Relaxed surfaces of Pr7Pt3 (P63mc)

Miller indices refer to the conventional cell with roughly a = 10.3 Å, c = 6.5 Å. A slab's termination, or an adsorbate's site, needn't be the most stable one. Unless it was free, the lattice is the bulk crystal's, which may come from another functional.

A (10-10) slab (14 Pr and 6 Pt atoms), relaxed in RPBE:
20
Lattice="6.6149 0 0 0 10.4102 0 0 0 23.1959" pbc="T T F"
Pr 3.822 5.205 7.822
Pr 1.272 2.082 8.338
Pr 1.272 8.328 8.338
Pt 5.14 2.918 8.987
Pt 5.14 7.492 8.987
Pr 4.558 0 9.251
Pr 0.039 5.205 10.205
Pt 1.725 0 10.315
Pr 3.353 3.269 11.291
Pr 3.353 7.142 11.291
Pr 0.045 1.936 11.905
Pr 0.045 8.474 11.905
Pt 5.033 5.205 12.881
Pr 3.346 0 12.991
Pr 1.251 5.205 13.945
Pt 1.833 2.287 14.209
Pt 1.833 8.124 14.209
Pr 4.579 3.123 14.858
Pr 4.579 7.287 14.858
Pr 0.514 0 15.373

A (10-10) slab with H added as an adsorbate (1 H, 14 Pr and 6 Pt atoms), relaxed in RPBE with the first 10 atoms held:
21
Lattice="6.6149 0 0 0 10.4102 0 0 0 23.1959" pbc="T T F"
Pr 3.822 5.205 6.572
Pr 1.272 2.082 7.088
Pr 1.272 8.328 7.088
Pt 5.14 2.918 7.737
Pt 5.14 7.492 7.737
Pr 4.558 0 8.001
Pr 0.039 5.205 8.955
Pt 1.725 0 9.065
Pr 3.353 3.269 10.041
Pr 3.353 7.142 10.041
Pr 0.053 1.939 10.649
Pr 0.053 8.471 10.65
Pt 5.14 5.207 11.521
Pr 3.43 0 11.784
Pt 1.922 2.308 12.892
Pt 1.922 8.104 12.893
Pr 1.155 5.206 13.006
Pr 4.631 3.291 13.682
Pr 4.631 7.12 13.683
Pr 0.543 0.002 14.034
H 5.924 5.206 14.606

A (10-10) slab with H added as an adsorbate (1 H, 14 Pr and 6 Pt atoms), relaxed in RPBE with the first 10 atoms held:
21
Lattice="6.6149 0 0 0 10.4102 0 0 0 23.1959" pbc="T T F"
Pr 3.822 5.205 6.572
Pr 1.272 2.082 7.088
Pr 1.272 8.328 7.088
Pt 5.14 2.918 7.737
Pt 5.14 7.492 7.737
Pr 4.558 0 8.001
Pr 0.039 5.205 8.955
Pt 1.725 0 9.065
Pr 3.353 3.269 10.041
Pr 3.353 7.142 10.041
Pr 0.062 1.945 10.619
Pr 0.059 8.477 10.659
Pt 5.046 5.199 11.605
Pr 3.388 0.01 11.904
Pr 1.227 5.204 12.701
Pt 1.848 8.109 12.936
Pt 1.73 2.302 12.97
Pr 4.512 3.097 13.631
Pr 4.55 7.19 13.63
H 4.729 0.741 13.836
Pr 0.286 0.012 14.055

A (10-10) slab with CO added as an adsorbate (1 C, 1 O, 14 Pr and 6 Pt atoms), relaxed in RPBE with the first 10 atoms held:
22
Lattice="6.6149 0 0 0 10.4102 0 0 0 23.1959" pbc="T T F"
Pr 3.822 5.205 6.572
Pr 1.272 2.082 7.088
Pr 1.272 8.328 7.088
Pt 5.14 2.918 7.737
Pt 5.14 7.492 7.737
Pr 4.558 0 8.001
Pr 0.039 5.205 8.955
Pt 1.725 0 9.065
Pr 3.353 3.269 10.041
Pr 3.353 7.142 10.041
Pr 0.078 1.936 10.595
Pr 0.034 8.504 10.635
Pt 5.082 5.24 11.584
Pr 3.421 0 11.907
Pr 1.18 5.182 12.697
Pt 1.758 2.322 12.926
Pt 1.827 8.026 12.861
Pr 4.566 3.048 13.639
Pr 4.591 7.472 13.799
C 4.74 9.787 14.047
O 4.798 0.744 14.092
Pr 0.513 10.303 14.262

A (10-10) slab with CO added as an adsorbate (1 C, 1 O, 14 Pr and 6 Pt atoms), relaxed in RPBE with the first 10 atoms held:
22
Lattice="6.6149 0 0 0 10.4102 0 0 0 23.1959" pbc="T T F"
Pr 3.822 5.205 6.572
Pr 1.272 2.082 7.088
Pr 1.272 8.328 7.088
Pt 5.14 2.918 7.737
Pt 5.14 7.492 7.737
Pr 4.558 0 8.001
Pr 0.039 5.205 8.955
Pt 1.725 0 9.065
Pr 3.353 3.269 10.041
Pr 3.353 7.142 10.041
Pr 0.023 8.567 10.744
Pr 0.008 1.77 10.798
Pr 3.36 0.014 11.654
Pt 5.132 5.179 11.657
C 5.809 10.126 12.389
Pr 1.26 5.201 12.796
Pt 2.001 2.361 12.932
Pt 2.087 8.033 12.888
O 5.343 0.87 13.062
Pr 4.807 7.441 13.57
Pr 4.686 3.05 13.695
Pr 0.777 10.371 14.221

A (10-10) slab (14 Pr and 6 Pt atoms), relaxed in r2SCAN:
20
Lattice="6.5333 0 0 0 10.2553 0 0 0 23.1297" pbc="T T F"
Pr 3.925 5.128 7.718
Pr 1.303 2.155 8.357
Pr 1.303 8.1 8.357
Pt 5.031 2.872 8.981
Pt 5.031 7.383 8.981
Pr 4.522 0 9.204
Pt 1.624 0 10.227
Pr 6.518 5.128 10.264
Pr 3.293 3.198 11.294
Pr 3.293 7.057 11.294
Pr 0.026 1.93 11.836
Pr 0.026 8.326 11.836
Pr 3.251 0 12.865
Pt 4.89 5.128 12.902
Pr 1.255 5.128 13.926
Pt 1.764 2.256 14.149
Pt 1.764 8 14.149
Pr 4.57 2.973 14.773
Pr 4.57 7.283 14.773
Pr 0.658 0 15.412

A (10-10) slab with H added as an adsorbate (1 H, 14 Pr and 6 Pt atoms), relaxed in r2SCAN with the first 10 atoms held:
21
Lattice="6.5333 0 0 0 10.2553 0 0 0 23.1297" pbc="T T F"
Pr 3.925 5.128 6.468
Pr 1.303 2.155 7.107
Pr 1.303 8.1 7.107
Pt 5.031 2.872 7.731
Pt 5.031 7.383 7.731
Pr 4.522 0 7.954
Pt 1.624 0 8.977
Pr 6.518 5.128 9.014
Pr 3.293 3.198 10.044
Pr 3.293 7.057 10.044
Pr 0.036 1.919 10.58
Pr 0.037 8.336 10.581
Pt 5.017 5.129 11.524
Pr 3.349 0 11.694
Pt 1.888 2.28 12.819
Pt 1.889 7.977 12.82
Pr 1.128 5.128 12.981
Pr 4.593 3.183 13.631
Pr 4.593 7.072 13.632
Pr 0.632 0.001 14.027
H 5.813 5.128 14.553

A (10-10) slab with H added as an adsorbate (1 H, 14 Pr and 6 Pt atoms), relaxed in r2SCAN with the first 10 atoms held:
21
Lattice="6.5333 0 0 0 10.2553 0 0 0 23.1297" pbc="T T F"
Pr 3.925 5.128 6.468
Pr 1.303 2.155 7.107
Pr 1.303 8.1 7.107
Pt 5.031 2.872 7.731
Pt 5.031 7.383 7.731
Pr 4.522 0 7.954
Pt 1.624 0 8.977
Pr 6.518 5.128 9.014
Pr 3.293 3.198 10.044
Pr 3.293 7.057 10.044
Pr 0.046 1.96 10.542
Pr 0.046 8.295 10.542
Pr 3.235 0 11.66
Pt 4.889 5.128 11.67
Pr 1.218 5.128 12.713
Pt 1.707 2.245 12.897
Pt 1.707 8.011 12.897
Pr 4.548 2.891 13.492
Pr 4.548 7.365 13.492
H 4.893 0 13.55
Pr 0.582 0 14.215

A (10-10) slab with H added as an adsorbate (1 H, 14 Pr and 6 Pt atoms), relaxed in r2SCAN with the first 10 atoms held:
21
Lattice="6.5333 0 0 0 10.2553 0 0 0 23.1297" pbc="T T F"
Pr 3.925 5.128 6.468
Pr 1.303 2.155 7.107
Pr 1.303 8.1 7.107
Pt 5.031 2.872 7.731
Pt 5.031 7.383 7.731
Pr 4.522 0 7.954
Pt 1.624 0 8.977
Pr 6.518 5.128 9.014
Pr 3.293 3.198 10.044
Pr 3.293 7.057 10.044
Pr 0.034 1.93 10.566
Pr 0.007 8.35 10.592
Pr 3.258 0.033 11.613
Pt 4.901 5.114 11.64
Pr 1.215 5.116 12.68
Pt 1.816 7.97 12.819
Pt 1.698 2.249 13.014
Pr 4.534 2.966 13.525
Pr 4.521 7.221 13.557
H 0.478 2.555 14.211
Pr 0.629 10.14 14.157

A (10-10) slab with CO added as an adsorbate (1 C, 1 O, 14 Pr and 6 Pt atoms), relaxed in r2SCAN with the first 10 atoms held:
22
Lattice="6.5333 0 0 0 10.2553 0 0 0 23.1297" pbc="T T F"
Pr 3.925 5.128 6.468
Pr 1.303 2.155 7.107
Pr 1.303 8.1 7.107
Pt 5.031 2.872 7.731
Pt 5.031 7.383 7.731
Pr 4.522 0 7.954
Pt 1.624 0 8.977
Pr 6.518 5.128 9.014
Pr 3.293 3.198 10.044
Pr 3.293 7.057 10.044
Pr 0.066 1.918 10.538
Pr 0.014 8.367 10.582
Pt 4.988 5.177 11.582
Pr 3.355 0.013 11.842
Pr 1.137 5.102 12.699
Pt 1.798 7.906 12.776
Pt 1.732 2.282 12.852
Pr 4.483 3.007 13.601
Pr 4.492 7.342 13.77
O 4.777 0.742 13.93
C 4.698 9.639 13.93
Pr 0.53 10.146 14.211

A (10-10) slab with CO added as an adsorbate (1 C, 1 O, 14 Pr and 6 Pt atoms), relaxed in r2SCAN with the first 10 atoms held:
22
Lattice="6.5333 0 0 0 10.2553 0 0 0 23.1297" pbc="T T F"
Pr 3.925 5.128 6.468
Pr 1.303 2.155 7.107
Pr 1.303 8.1 7.107
Pt 5.031 2.872 7.731
Pt 5.031 7.383 7.731
Pr 4.522 0 7.954
Pt 1.624 0 8.977
Pr 6.518 5.128 9.014
Pr 3.293 3.198 10.044
Pr 3.293 7.057 10.044
Pr 6.495 1.732 10.75
Pr 0.014 8.399 10.666
Pr 3.273 0.028 11.55
Pt 5.006 5.118 11.673
C 5.704 9.943 12.293
Pt 1.945 2.335 12.846
Pr 1.208 5.143 12.78
Pt 2.04 7.94 12.816
O 5.248 0.86 12.926
Pr 4.724 7.41 13.533
Pr 4.589 2.968 13.665
Pr 0.732 10.249 14.131

A (10-10) slab with CH3 added as an adsorbate (1 C, 3 H, 14 Pr and 6 Pt atoms), relaxed in r2SCAN with the first 10 atoms held:
24
Lattice="6.5333 0 0 0 10.2553 0 0 0 23.1297" pbc="T T F"
Pr 3.925 5.128 6.468
Pr 1.303 2.155 7.107
Pr 1.303 8.1 7.107
Pt 5.031 2.872 7.731
Pt 5.031 7.383 7.731
Pr 4.522 0 7.954
Pt 1.624 0 8.977
Pr 6.518 5.128 9.014
Pr 3.293 3.198 10.044
Pr 3.293 7.057 10.044
Pr 6.531 1.918 10.566
Pr 0.017 8.347 10.597
Pt 4.964 5.084 11.624
Pr 3.256 10.213 11.606
Pr 1.211 5.159 12.699
Pt 1.89 2.291 12.763
Pt 1.731 8.015 12.914
Pr 4.557 7.252 13.476
Pr 4.579 2.927 13.69
Pr 0.517 0.222 14.131
C 5.501 1.436 15.81
H 5.218 0.413 16.122
H 6.45 1.674 16.331
H 4.757 2.063 16.326

A (10-10) slab with CH3 added as an adsorbate (1 C, 3 H, 14 Pr and 6 Pt atoms), relaxed in r2SCAN with the first 10 atoms held:
24
Lattice="6.5333 0 0 0 10.2553 0 0 0 23.1297" pbc="T T F"
Pr 3.925 5.128 6.468
Pr 1.303 2.155 7.107
Pr 1.303 8.1 7.107
Pt 5.031 2.872 7.731
Pt 5.031 7.383 7.731
Pr 4.522 0 7.954
Pt 1.624 0 8.977
Pr 6.518 5.128 9.014
Pr 3.293 3.198 10.044
Pr 3.293 7.057 10.044
Pr 0.037 1.923 10.579
Pr 0.038 8.332 10.579
Pt 5.04 5.129 11.525
Pr 3.357 0 11.686
Pt 1.907 2.29 12.806
Pt 1.909 7.965 12.805
Pr 1.108 5.127 13.018
Pr 4.612 3.18 13.634
Pr 4.609 7.072 13.636
Pr 0.682 0 14.025
C 5.863 5.128 15.234
H 6.405 4.262 15.652
H 6.403 5.996 15.652
H 4.89 5.128 15.768

A (10-10) slab with C added as an adsorbate (1 C, 14 Pr and 6 Pt atoms), relaxed in r2SCAN with the first 10 atoms held:
21
Lattice="6.5333 0 0 0 10.2553 0 0 0 23.1297" pbc="T T F"
Pr 3.925 5.128 6.468
Pr 1.303 2.155 7.107
Pr 1.303 8.1 7.107
Pt 5.031 2.872 7.731
Pt 5.031 7.383 7.731
Pr 4.522 0 7.954
Pt 1.624 0 8.977
Pr 6.518 5.128 9.014
Pr 3.293 3.198 10.044
Pr 3.293 7.057 10.044
Pr 0.039 1.936 10.615
Pr 6.528 8.382 10.674
Pr 3.407 0.127 11.502
Pt 4.966 5.035 11.598
Pr 1.157 5.347 12.735
Pt 2.334 8.132 12.716
Pt 1.802 2.32 12.837
C 0.327 7.848 13.287
Pr 4.558 2.946 13.52
Pr 4.737 7.039 13.827
Pr 0.658 10.101 14.101

A (10-10) slab with C added as an adsorbate (1 C, 14 Pr and 6 Pt atoms), relaxed in r2SCAN with the first 10 atoms held:
21
Lattice="6.5333 0 0 0 10.2553 0 0 0 23.1297" pbc="T T F"
Pr 3.925 5.128 6.468
Pr 1.303 2.155 7.107
Pr 1.303 8.1 7.107
Pt 5.031 2.872 7.731
Pt 5.031 7.383 7.731
Pr 4.522 0 7.954
Pt 1.624 0 8.977
Pr 6.518 5.128 9.014
Pr 3.293 3.198 10.044
Pr 3.293 7.057 10.044
Pr 6.517 1.968 10.553
Pr 6.517 8.287 10.553
Pr 3.213 0 11.594
Pt 4.948 5.127 11.574
Pt 1.721 2.196 12.83
Pt 1.721 8.059 12.829
Pr 1.359 5.127 12.888
C 3.801 5.127 13.382
Pr 4.448 2.932 13.762
Pr 4.448 7.322 13.762
Pr 0.567 -0.001 14.112

A (10-10) slab with C added as an adsorbate (1 C, 14 Pr and 6 Pt atoms), relaxed in r2SCAN with the first 10 atoms held:
21
Lattice="6.5333 0 0 0 10.2553 0 0 0 23.1297" pbc="T T F"
Pr 3.925 5.128 6.468
Pr 1.303 2.155 7.107
Pr 1.303 8.1 7.107
Pt 5.031 2.872 7.731
Pt 5.031 7.383 7.731
Pr 4.522 0 7.954
Pt 1.624 0 8.977
Pr 6.518 5.128 9.014
Pr 3.293 3.198 10.044
Pr 3.293 7.057 10.044
Pr 6.487 1.797 10.652
Pr 0.024 8.359 10.65
Pt 4.971 5.238 11.633
Pr 3.326 0.04 11.679
C 5.439 9.404 12.598
Pr 1.194 5.137 12.679
Pt 1.78 2.307 12.838
Pt 1.911 7.953 12.856
Pr 4.516 3.083 13.485
Pr 4.553 7.424 13.681
Pr 0.493 10.206 14.112

A (10-10) slab (14 Pr and 6 Pt atoms), relaxed in r2SCAN with the first 10 atoms held:
20
Lattice="6.5333 0 0 0 10.2553 0 0 0 23.1297" pbc="T T F"
Pr 3.925 5.128 6.468
Pr 1.303 2.155 7.107
Pr 1.303 8.1 7.107
Pt 5.031 2.872 7.731
Pt 5.031 7.383 7.731
Pr 4.522 0 7.954
Pt 1.624 0 8.977
Pr 6.518 5.128 9.014
Pr 3.293 3.198 10.044
Pr 3.293 7.057 10.044
Pr 0.025 1.923 10.582
Pr 0.024 8.336 10.577
Pr 3.265 0.003 11.61
Pt 4.907 5.127 11.65
Pr 1.252 5.12 12.68
Pt 1.767 2.252 12.894
Pt 1.789 7.993 12.871
Pr 4.59 2.958 13.514
Pr 4.586 7.285 13.518
Pr 0.675 10.241 14.153
